Relaxed surfaces of VRu (Pm-3m)

Miller indices refer to the conventional cell with roughly a = 3.0 Å. A slab's termination, or an adsorbate's site, needn't be the most stable one. Unless it was free, the lattice is the bulk crystal's, which may come from another functional.

A (110) slab (7 Ru and 7 V atoms, net moment 5.2 μB), relaxed in r2SCAN:
14
Lattice="2.9967 0 0 0 4.238 0 0 0 27.2739" pbc="T T F"
V 0 0 7.224
Ru 1.498 2.119 7.412
V 0 2.119 9.293
Ru 1.498 0 9.496
V 0 0 11.532
Ru 1.498 2.119 11.512
Ru 1.498 0 13.637
V 0 2.119 13.637
V 0 0 15.742
Ru 1.498 2.119 15.762
Ru 1.498 0 17.778
V 0 2.119 17.98
Ru 1.498 2.119 19.862
V 0 0 20.049

A (211) slab (9 Ru and 9 V atoms, net moment 4.9 μB), relaxed in r2SCAN:
18
Lattice="4.238 0 0 0 5.1904 0 0 0 24.3471" pbc="T T F"
V 0 5.168 7.323
Ru 0 2.631 7.552
V 2.119 3.45 8.391
Ru 2.119 0.697 8.537
V 0 1.72 9.664
Ru 0 4.292 9.825
V 2.119 0.031 10.91
Ru 2.119 2.592 10.944
Ru 0 0.865 12.174
V 0 3.46 12.174
V 2.119 1.699 13.437
Ru 2.119 4.328 13.403
Ru 0 2.628 14.522
V 0 0.01 14.683
Ru 2.119 1.033 15.81
V 2.119 3.47 15.956
Ru 0 4.289 16.795
V 0 1.753 17.024

A (111) slab (7 Ru and 7 V atoms, net moment 4.2 μB), relaxed in r2SCAN with the first 6 atoms held:
14
Lattice="4.238 0 0 2.119 3.6702 0 0 0 25.8059" pbc="T T F"
Ru 2.119 1.223 10.74
V 4.238 2.447 11.605
Ru 0 0 12.47
V 2.119 1.223 13.335
Ru 4.238 2.447 14.201
V 0 0 15.066
Ru 0 0 7.52
V 2.119 1.223 8.026
Ru 4.238 2.447 9.137
V 0 0 9.76
Ru 2.119 1.223 15.817
V 4.238 2.447 16.948
Ru 0 0 17.471
V 2.119 1.223 18.341

A (210) slab (16 Ru and 16 V atoms, net moment 11.3 μB), relaxed in r2SCAN:
32
Lattice="5.9934 0 0 0 6.7008 0 0 0 25.2813" pbc="T T F"
Ru 1.498 5.998 7.599
V 3.06 1.325 7.964
V 5.931 1.325 7.964
Ru 1.498 3.227 8.711
Ru 4.495 3.347 8.777
V 3.048 5.344 9.169
V 5.942 5.344 9.169
Ru 4.495 0.557 10.037
Ru 1.498 0.614 10.055
V 3.001 2.673 10.547
V 5.989 2.673 10.547
Ru 1.498 4.708 11.257
Ru 4.495 4.696 11.359
V 0.005 0.004 12.005
V 2.991 0.004 12.005
Ru 1.498 2.026 12.629
Ru 4.495 1.994 12.652
V 3.002 4.016 13.276
V 5.988 4.016 13.276
Ru 1.498 6.026 13.923
Ru 4.495 6.013 14.024
V 0.005 1.348 14.735
V 2.992 1.348 14.735
Ru 4.495 3.406 15.226
Ru 1.498 3.464 15.244
V 0.051 5.378 16.113
V 2.945 5.378 16.113
Ru 1.498 0.674 16.505
Ru 4.495 0.794 16.57
V 0.063 2.696 17.317
V 2.934 2.696 17.317
Ru 4.495 4.723 17.683
